Relaxed structures from a DFT study of the gas-phase reaction Mo(CO)5 + Si(NH2)(OSiH3)3 → MoH(NHSi(OSiH3)3)(CO)5; second reactant: a molecular model of an amino group on oxide, surface modeled: silicon oxynitride

They can include metastable forms and fragments. Learned potentials proposed many of the starting structures.

A free molecule (5 C, 11 H, 1 Mo, 1 N, 8 O and 4 Si atoms, singlet), relaxed in ωB97X-D3(BJ):
30
pbc="F F F"
Mo 0.472 1.886 -1.28
C 1.868 2.915 -2.366
O 2.624 3.504 -2.981
C 1.306 0.037 -1.714
O 1.791 -0.942 -2.028
C -0.272 1.84 -3.106
O -0.645 1.826 -4.207
C 1.967 2.124 0.267
O 2.693 2.22 1.126
C -0.464 3.67 -0.828
O -0.993 4.647 -0.588
H -1.075 1.436 -2.062
N -0.456 1.12 0.472
H -1.161 1.669 0.939
Si -0.218 -0.425 1.064
O -0.803 -1.606 0.072
Si -1.992 -1.574 -1.057
H -3.048 -0.593 -0.693
H -1.43 -1.195 -2.381
H -2.586 -2.929 -1.153
O 1.384 -0.741 1.183
Si 2.304 -2.079 1.422
H 2.056 -2.639 2.775
H 3.726 -1.668 1.308
H 2.005 -3.114 0.401
O -0.936 -0.645 2.517
Si -1.824 -1.903 3.088
H -1.03 -3.159 3.06
H -2.213 -1.593 4.484
H -3.049 -2.091 2.265

The reactants' complex (5 C, 11 H, 1 Mo, 1 N, 8 O and 4 Si atoms, singlet), relaxed in ωB97X-D3(BJ):
30
pbc="F F F"
Mo 1.58 -1.708 -0.701
C 1.946 -2.996 -2.149
O 2.165 -3.75 -2.992
C 3.266 -2.429 0.241
O 4.21 -2.878 0.704
C -0.046 -1.143 -1.774
O -0.951 -0.883 -2.432
C 2.691 -0.293 -1.687
O 3.302 0.479 -2.269
C 0.407 -3.101 0.242
O -0.26 -3.89 0.732
N 1.268 -0.22 1.102
H 2.109 0.344 1.173
H 1.224 -0.783 1.945
Si -0.158 0.768 0.909
O -0.284 1.724 2.215
Si -1.349 2.799 2.86
H -2.735 2.282 2.709
H -1.022 2.966 4.295
H -1.234 4.102 2.158
O 0.049 1.675 -0.399
Si -0.356 2.377 -1.829
H -0.111 3.834 -1.706
H 0.493 1.811 -2.901
H -1.789 2.131 -2.116
O -1.424 -0.218 0.841
Si -2.919 -0.654 0.315
H -3.375 0.295 -0.729
H -3.848 -0.612 1.47
H -2.846 -2.029 -0.228
